Relaxed surfaces of GaCrO3 (C2/c)

Miller indices refer to the conventional cell with roughly a = 10.2 Å, b = 8.4 Å, c = 5.3 Å, beta = 114.0°. A slab's termination, or an adsorbate's site, needn't be the most stable one. Unless it was free, the lattice is the bulk crystal's, which may come from another functional.

A (110) slab (8 Cr, 8 Ga and 24 O atoms), relaxed in r2SCAN+U:
40
Lattice="5.3771 0 0 2.1183 6.5289 0 0 0 26.9835" pbc="T T F"
O 5.471 3.245 7.129
Cr 4.679 1.741 7.752
O 5.821 6.493 7.778
Ga 5.561 4.694 8.187
O 3.062 2.301 8.494
O 3.821 5.188 8.722
Cr 2.221 0.562 8.829
O 5.789 1.276 9.164
Ga 2.859 3.842 9.469
O 6.457 4.276 9.771
O 2.272 0.721 10.746
Ga 0.502 1.191 10.993
O 3.076 3.56 11.265
O 7.067 6.337 11.716
Cr 6.73 4.355 11.77
Ga 3.212 0.216 12.213
O 5.796 2.6 12.209
O 5.041 5.006 12.602
Cr 4.039 3.42 12.895
O 3.122 1.633 13.391
O 2.26 4.151 13.594
Cr 1.343 2.363 14.09
O 0.341 0.778 14.383
O 4.963 3.183 14.776
Ga 2.17 5.567 14.772
Cr 4.029 1.429 15.215
O 5.811 5.975 15.269
O 2.306 2.223 15.719
Ga 4.879 4.592 15.992
O 3.11 5.062 16.239
O 4.302 1.507 17.214
Ga 2.523 1.941 17.515
O 4.97 4.507 17.821
Cr 3.161 5.221 18.156
O 1.561 0.595 18.263
O 2.32 3.483 18.491
Ga 5.198 1.089 18.797
Cr 6.08 4.042 19.233
O 7.056 5.819 19.206
O 5.288 2.538 19.856

A (22-1) slab (16 Cr, 16 Ga and 48 O atoms), relaxed in r2SCAN+U:
80
Lattice="6.8639 0 0 -1.9567 10.6479 0 0 0 26.5002" pbc="T T F"
O 5.634 4.473 7.143
O 2.57 3.783 7.57
O 3.742 6.705 7.901
Cr 5.655 6.136 7.957
O 0.804 6.383 8.001
Ga 2.395 5.464 8.175
O -1.093 8.204 8.244
O 1.999 9.218 8.319
O 2.371 0.981 8.498
Cr 3.899 8.497 8.491
Ga 5.684 3.485 8.628
Ga 0.667 8.032 8.772
Cr 4.078 0.398 8.917
O 4.066 10.535 8.984
Ga 0.698 0.818 9.072
O 0.39 2.615 9.145
Cr 2.404 2.974 9.193
O 4.357 2.366 9.453
O 5.542 5.108 9.598
O 2.532 4.774 9.974
O 3.752 8.408 10.348
O 0.745 7.942 10.637
O 3.963 0.099 10.856
O -0.874 10.56 10.944
Cr 3.935 10.216 11.009
O 2.26 2.568 11.337
Ga 5.697 5.093 11.375
Ga 0.657 9.578 11.44
O 6.034 1.466 11.507
Cr 4.22 2.069 11.501
Cr 2.382 4.546 11.835
Ga 3.912 7.543 11.929
Ga 0.907 1.533 11.993
O 0.551 5.045 11.959
O 4.379 3.985 12.083
O 5.523 6.772 12.17
Cr 0.625 6.968 12.411
O 2.57 6.47 12.563
O 3.86 9.26 12.721
O 0.821 8.848 13.084
O 4.088 1.798 13.423
O 1.049 1.385 13.785
O 2.339 4.175 13.943
Cr 4.284 3.678 14.095
O -0.614 3.873 14.336
O 0.53 6.661 14.423
O 4.358 5.601 14.547
Ga 4.002 9.112 14.513
Ga 0.997 3.103 14.577
Cr 2.527 6.099 14.671
Cr 0.689 8.576 15.005
O -1.125 9.18 14.999
Ga 4.251 1.067 15.066
Ga -0.789 5.553 15.131
O 2.649 8.078 15.169
Cr 0.974 0.429 15.497
O 5.782 0.086 15.562
O 0.945 10.546 15.65
O 4.164 2.704 15.869
O 1.157 2.237 16.158
O 2.377 5.872 16.532
O -0.634 5.537 16.909
O 0.552 8.28 17.053
Cr 2.505 7.671 17.313
O 4.518 8.03 17.361
Ga 4.211 9.828 17.434
O 0.843 0.111 17.522
Cr 0.831 10.248 17.589
Ga 4.242 2.613 17.734
Ga -0.775 7.16 17.878
Cr 1.009 2.148 18.015
O 2.538 9.664 18.008
O 2.909 1.428 18.187
O 6.001 2.442 18.262
Ga 2.514 5.181 18.331
O 4.104 4.262 18.505
Cr -0.746 4.509 18.549
O 1.166 3.941 18.606
O 2.339 6.863 18.936
O -0.725 6.172 19.363

A (001) slab (12 Cr, 12 Ga and 36 O atoms), relaxed in r2SCAN+U:
60
Lattice="6.8639 0 0 -1.3622 6.7274 0 0 0 27.6121" pbc="T T F"
O 1.744 1.734 7.12
O 0.419 4.261 7.339
O 3.567 3.757 7.353
Ga 0.2 1.153 7.631
Cr 3.471 1.82 7.767
Cr 5.511 4.155 7.762
Ga 2.079 4.782 7.839
O 5.255 6.161 7.945
O 5.561 2.123 8.075
O 2.248 6.633 8.121
O 3.346 1.932 9.715
O 5.138 4.134 9.662
O 2.212 4.704 9.768
Ga 5.296 5.932 9.799
Cr 5.334 2.291 10.132
Cr 2.034 6.631 10.069
Ga 2.026 3.054 10.448
O 0.057 6.495 10.377
O 5.356 0.268 10.548
O 0.308 2.45 10.597
O 3.322 0.177 12.068
O 5.11 2.402 12.147
Ga 0.233 6.395 12.22
O 2.185 2.924 12.296
Cr 5.139 0.368 12.577
Cr 0.212 2.713 12.571
O -0.001 4.695 12.83
Ga 3.797 3.465 12.936
O 0.285 0.732 13.006
O 3.973 5.267 13.08
O -0.059 2.76 14.531
O 4.99 0.567 14.606
Ga 0.117 4.562 14.675
O 3.914 3.331 14.782
Cr 0.136 0.931 15.035
Cr 3.701 5.313 15.041
O 1.728 5.102 15.316
Ga 3.68 1.632 15.392
O 1.953 1.122 15.544
O 5.667 5.624 15.466
O 3.605 5.577 17.015
O -0.081 1.031 17.064
O 3.856 1.532 17.235
Ga 1.887 4.973 17.164
Cr 1.879 1.396 17.542
Cr 5.443 5.736 17.48
Ga 5.48 2.095 17.813
O 1.699 3.323 17.843
O 0.566 6.095 17.897
O 5.639 3.893 17.951
O 1.665 1.394 19.49
O 5.215 5.904 19.538
O 5.521 1.866 19.667
Ga 1.833 3.245 19.772
Cr 0.441 6.206 19.845
Cr 5.265 3.872 19.85
Ga 5.075 0.146 19.981
O 3.493 3.766 20.273
O 0.345 4.269 20.26
O 2.168 6.292 20.491

A (310) slab (16 Cr, 16 Ga and 48 O atoms), relaxed in r2SCAN+U:
80
Lattice="5.3771 0 0 2.1183 13.917 0 0 0 26.1621" pbc="T T F"
O 3.776 7.109 7.515
O 4.523 13.677 7.616
O 1.112 5.625 7.852
O 7.199 11.975 7.971
O 3.729 4.232 8.224
Cr 4.42 8.8 8.153
Ga 3.624 2.452 8.293
O 4.562 10.72 8.313
Ga 1.142 0.737 8.444
O 1.806 2.493 8.375
Cr 2.066 7.201 8.371
Ga 5.506 12.376 8.402
Cr 4.735 5.825 8.712
O 2.658 9.046 8.69
O 4.66 1.105 8.751
Ga 2.82 10.929 8.99
Cr 1.954 4.449 9.164
O 5.587 7.696 9.238
O 2.88 6.151 9.781
O 5.657 4.879 10.114
O 3.113 13.863 10.07
O 5.754 12.614 10.351
Cr 4.658 0.38 10.784
O 3.055 11.228 10.842
O 2.3 3.538 11.001
Ga 5.523 8.184 11.057
O 5.697 9.963 11.302
O 4.943 2.262 11.431
Cr 4.067 12.982 11.39
Ga 5.921 3.791 11.54
Ga 2.815 6.755 11.542
O 3.719 8.329 11.477
O 2.962 0.636 11.824
Cr 6.682 11.515 11.829
Ga 3.217 2.407 12.093
O 6.43 7.008 12.077
Cr 3.99 10.158 12.282
O 2.23 13.279 12.326
O 4.933 11.861 12.866
O 3.091 5.701 12.976
O 2.285 10.582 13.19
O 5.82 4.421 13.3
O 3.146 3.004 13.839
Cr 1.386 6.124 13.884
O 4.323 9.274 14.089
Ga 2.16 13.876 14.072
O 0.296 1.73 14.341
Cr 4.071 4.767 14.338
Ga 2.561 9.528 14.624
Ga 4.832 12.491 14.626
O 3.691 0.104 14.734
O 1.657 7.953 14.689
Cr 1.309 3.3 14.776
O 5.056 6.319 14.864
Ga 5.23 8.099 15.11
O 3.076 12.744 15.165
O 2.321 5.054 15.325
Cr 3.977 1.985 15.381
O 4.999 3.668 15.814
O 2.263 2.418 16.095
O 5.096 11.404 16.052
O 2.496 10.132 16.385
O 5.166 8.587 16.929
Cr 3.422 11.833 17.002
Ga 2.555 5.354 17.176
O 3.975 1.261 17.414
O 2.718 7.236 17.478
Cr 6.018 10.458 17.454
Ga 2.116 1.629 17.721
Ga 5.246 3.907 17.764
Cr 3.311 9.082 17.795
O 3.571 13.79 17.791
O 6.19 5.563 17.852
O 7.024 12.051 17.942
Ga 7.13 13.831 17.873
Cr 6.333 7.483 18.013
O 3.553 4.306 18.194
O 4.264 10.658 18.314
O 0.853 2.606 18.549
O 1.6 9.174 18.651

A (11-1) slab (12 Cr, 12 Ga and 36 O atoms), relaxed in r2SCAN+U:
60
Lattice="6.8639 0 0 -0.2973 7.291 0 0 0 27.8693" pbc="T T F"
O 2.409 3.467 7.444
Cr 4.3 2.954 7.515
O 6.34 3.125 7.494
Ga 1.044 2.343 7.904
O 4.335 1.281 8.055
O 4.427 4.648 8.354
Cr 2.528 4.966 8.764
O 0.669 5.59 8.797
O 1.633 1.044 8.865
Ga 6.173 4.41 8.891
Ga 4.346 0.511 9.698
O 2.785 6.471 10.054
Cr 0.782 7.066 10.117
O 6.087 0.245 10.244
O 2.432 3.951 10.298
O 6.333 3.402 10.42
O 4.172 1.681 11.148
Ga 2.553 2.463 11.361
O 1.221 1.198 11.593
Cr 6.126 1.715 11.574
Cr 2.661 5.309 11.722
O 0.691 5.82 11.812
Ga 6.246 4.507 11.92
O 4.631 5.339 12.028
O 2.446 3.633 12.807
O 6.38 3.067 13.008
O 2.734 6.826 12.99
Cr 0.892 7.278 13.239
O 6.053 0.553 13.255
Ga 4.468 6.523 13.443
Ga 2.623 2.819 14.42
O 1.335 1.499 14.608
Cr 6.199 2.065 14.624
O 4.357 2.517 14.874
O 0.71 6.275 14.856
O 4.644 5.71 15.056
O 2.46 4.003 15.835
Ga 0.845 4.835 15.943
O 6.4 3.523 16.051
Cr 4.43 4.034 16.142
Cr 1.262 0.336 16.289
O 6.167 0.853 16.27
Ga 4.537 6.88 16.502
O 3.216 0.37 16.715
O 0.758 5.941 17.443
O 1.301 1.807 17.619
O 4.659 5.391 17.565
Cr 6.308 2.277 17.746
O 4.306 2.871 17.809
Ga 3.042 1.541 18.165
O 5.754 1.007 18.997
Ga 0.917 4.932 18.972
O 6.421 3.752 19.067
Cr 4.562 4.376 19.099
O 2.664 4.694 19.509
O 3.051 0.771 19.808
Ga 6.046 7 19.959
Cr 2.79 6.388 20.348
O 4.681 5.875 20.419
O 0.75 6.217 20.369

A (100) slab (12 Cr, 12 Ga and 36 O atoms), relaxed in r2SCAN+U:
60
Lattice="5.3771 0 0 0 8.6907 0 0 0 27.9737" pbc="T T F"
O 3.679 0.796 7.463
O 0.991 7.895 7.463
Ga 0.127 0.71 7.629
Ga 2.816 7.981 7.628
O 0.297 2.361 8.084
O 2.986 6.33 8.085
O 3.067 3.652 8.196
O 0.378 5.039 8.196
Cr 3.934 2.287 9.127
Cr 1.351 3.617 9.111
Cr 4.039 5.075 9.111
Cr 1.245 6.404 9.127
O 2.267 2.228 10.13
O 4.956 6.463 10.13
O 4.91 3.593 10.213
O 2.221 5.098 10.213
O 4.321 0.635 10.346
O 1.632 8.056 10.347
Ga 2.607 0.728 11.073
Ga 5.295 7.962 11.073
Ga 4.882 3.618 12.051
Ga 2.193 5.073 12.051
O 3.116 3.622 12.628
O 0.428 5.069 12.628
O 2.543 0.727 12.936
O 5.232 7.964 12.936
O 5.161 2.076 12.977
O 2.472 6.615 12.977
Cr 0.774 0.799 13.987
Cr 3.463 2.209 13.987
Cr 0.774 6.482 13.987
Cr 3.463 7.892 13.987
O 4.382 0.727 15.038
O 1.765 2.076 14.997
O 4.453 6.615 14.997
O 1.693 7.964 15.038
O 3.809 3.622 15.346
O 1.12 5.069 15.346
Ga 2.043 3.618 15.922
Ga 4.732 5.073 15.922
Ga 4.318 0.728 16.9
Ga 1.63 7.962 16.9
O 2.604 0.635 17.627
O 5.293 8.056 17.627
O 4.658 2.228 17.844
O 2.015 3.593 17.76
O 4.704 5.098 17.76
O 1.969 6.463 17.844
Cr 2.991 2.287 18.846
Cr 0.303 6.404 18.846
Cr 0.197 3.617 18.863
Cr 2.886 5.075 18.863
O 3.858 3.652 19.777
O 1.17 5.039 19.777
O 1.251 2.361 19.889
O 3.939 6.33 19.889
Ga 1.421 0.71 20.345
Ga 4.109 7.981 20.346
O 3.246 0.796 20.511
O 0.557 7.895 20.51

A (53-1) slab (24 Cr, 24 Ga and 72 O atoms), relaxed in r2SCAN+U:
120
Lattice="7.297 0 0 2.029 18.2108 0 0 0 23.4242" pbc="T T F"
O 5.375 7.697 6.639
O 6.562 1.716 6.923
O 4.579 4.653 7.052
O 3.904 10.462 7.146
O 3.138 1.466 7.25
O 4.336 13.847 7.324
O 4.716 16.738 7.312
Cr 1.885 0.194 7.353
Ga 5.86 3.316 7.356
Ga 5.765 6.099 7.372
O 2.217 17.215 7.378
Ga 5.154 9.203 7.545
O 7.175 4.675 7.602
O 1.071 8.115 7.572
Cr 3.021 12.432 7.615
Cr 3.286 15.445 7.573
Ga 6.191 0.177 7.749
Cr 2.277 9.463 7.654
O 1.886 14.044 7.683
O 1.516 11.14 7.86
O 6.635 12.67 8.768
O 4.82 0.039 8.933
O 6.226 9.607 8.933
Ga 7.842 14.077 8.924
O 6.431 15.218 8.881
O 5.053 3.073 9.044
Ga 7.385 11.064 9.041
Cr 3.57 1.717 9.057
Ga 1.033 4.406 9.056
Cr 3.918 4.706 9.054
O 2.243 5.809 9.116
O 5.244 6.16 9.123
Cr 5.076 13.806 9.132
O 2.483 3.3 9.212
Ga 1.471 7.434 9.213
Cr 5.422 16.788 9.16
O 2.151 0.28 9.3
O 2.88 8.707 9.337
O 3.649 12.459 9.337
O 3.878 15.456 9.432
O 6.772 1.459 10.429
O 9.049 17.101 10.482
O 7.189 4.493 10.574
O 7.533 7.554 10.619
O 8.664 14.068 10.582
Ga 0.887 0.33 10.673
O 7.828 10.503 10.724
Ga 2.551 15.486 10.752
Cr 5.42 0.054 10.876
Cr 5.765 3.057 10.888
Cr 5.989 6.172 10.856
Cr 6.378 9.191 10.918
Ga 3.625 8.878 11.007
Ga 3.981 11.962 11.045
O 5.976 16.981 11.004
O 4.261 1.685 11.091
O 4.557 4.738 11.087
O 4.761 10.332 11.174
O 5.193 13.351 11.165
O 5.035 7.771 11.277
O 1.89 5.943 12.147
O 1.731 0.364 12.26
O 2.165 3.382 12.25
O 2.368 8.976 12.338
O 2.663 12.029 12.333
Ga 2.943 1.752 12.38
Ga 3.3 4.836 12.418
O 2.977 14.943 12.421
Cr 0.548 4.522 12.508
Cr 8.457 10.657 12.537
Cr 8.8 13.66 12.549
Cr 0.936 7.542 12.57
O 6.394 3.21 12.701
Ga 6.402 16.438 12.673
O 6.689 6.16 12.807
Ga 6.037 13.384 12.752
O 7.586 17.856 12.843
O 7.033 9.22 12.851
O 7.201 14.824 12.942
O 7.449 12.254 12.995
O 5.075 16.468 13.994
O 3.276 1.254 14.088
O 4.046 5.007 14.087
O 4.773 13.434 14.125
Ga 5.455 6.279 14.214
O 4.443 10.414 14.214
O 1.682 7.553 14.302
O 4.683 7.905 14.311
Cr 3.531 15.137 14.265
Cr 3.877 18.119 14.294
Ga 6.835 2.65 14.384
Cr 3.008 9.008 14.371
Ga 5.892 9.308 14.37
O 1.872 10.641 14.381
Cr 3.354 11.996 14.368
O 0.698 4.107 14.492
O 2.104 13.675 14.492
O 2.523 16.706 14.544
Ga 8.408 17.848 14.501
O 0.289 1.044 14.656
O 5.408 2.574 15.565
Ga 8.031 13.538 15.679
O 7.067 17.88 15.742
Cr 3.903 1.281 15.81
Cr 4.645 4.251 15.772
O 7.048 9.038 15.822
Ga 1.768 4.51 15.882
O 5.853 5.597 15.854
Cr 5.667 16.479 15.853
O 6.735 14.709 16.048
Ga 1.162 7.616 16.054
Ga 8.364 10.399 16.07
Cr 5.039 13.52 16.073
O 4.236 15.186 16.112
O 4.616 18.078 16.101
O 3.785 12.248 16.175
O 3.019 3.252 16.278
O 2.347 9.061 16.373
O 7.66 11.998 16.501
O 1.549 6.017 16.787

A (201) slab (16 Cr, 16 Ga and 48 O atoms), relaxed in r2SCAN+U:
80
Lattice="8.6907 0 0 -4.3453 8.9401 0 0 0 26.528" pbc="T T F"
O 1.033 6.659 7.001
Ga -0.538 6.251 7.546
O 3.696 6.514 7.885
O -2.228 6.552 7.903
Cr 2.186 7.625 8.175
O -0.791 4.537 8.336
Cr -3.619 7.822 8.345
O 1.9 0.397 8.401
O 7.868 0.071 8.55
Ga 0.609 3.7 8.954
O 0.517 8.674 9.044
Ga 3.385 0.747 9.216
O 2.299 4.064 9.282
O 5.058 4.202 9.3
Cr -2.218 5.445 9.585
Cr 3.606 5.488 9.556
O 2.217 6.839 9.918
Ga 7.891 1.095 10.043
O 0.575 2.315 10.11
O 5.094 6.837 10.053
O -0.645 6.436 10.51
Ga 0.733 7.628 10.581
O 3.563 1.868 10.669
O 6.387 1.828 10.75
Cr 5.13 3.252 10.998
Cr 2.141 3.223 11.096
O -2.207 4.558 11.351
O 3.592 4.539 11.458
Ga -3.642 7.817 11.635
O 3.634 8.931 11.565
Ga -0.738 5.372 12.033
O 0.749 4.302 12.054
O -2.069 8.518 12.212
O 0.739 8.584 12.166
Cr 3.539 0.972 12.542
Cr 6.554 1.009 12.524
O 2.215 2.311 12.83
O 5.061 2.302 12.915
Ga 3.614 5.506 13.033
O 5.072 6.595 13.025
O -0.725 2.044 13.508
Ga 0.733 3.134 13.5
O -0.714 6.338 13.618
O 2.133 6.329 13.703
Cr -2.207 7.63 14.009
Cr 0.808 7.668 13.991
O 6.416 0.121 14.321
O 3.608 0.056 14.367
Ga 5.085 3.267 14.5
O 3.598 4.337 14.479
Ga 7.989 0.822 14.898
O -3.631 8.649 14.968
O 0.755 4.1 15.075
O 6.554 4.081 15.182
Cr 2.206 5.417 15.437
Cr -0.783 5.388 15.535
O -2.04 6.811 15.783
O 0.783 6.771 15.864
Ga 3.614 1.011 15.952
O 4.992 2.204 16.023
O 3.771 6.326 16.423
O -0.747 1.803 16.481
Ga -3.544 7.545 16.489
O 2.13 1.801 16.616
Cr 6.565 3.194 16.948
Cr 0.741 3.151 16.977
O -0.711 4.437 17.233
O 2.048 4.575 17.251
Ga 0.961 7.893 17.317
O -0.516 8.905 17.489
Ga 3.738 4.94 17.578
O -3.522 8.568 17.983
O 2.446 8.244 18.133
Cr 7.966 0.818 18.188
O 5.138 4.102 18.196
Cr 2.161 1.015 18.358
O 0.651 2.125 18.648
O 6.575 2.088 18.63
Ga 4.885 2.389 18.987
O 3.314 1.98 19.531
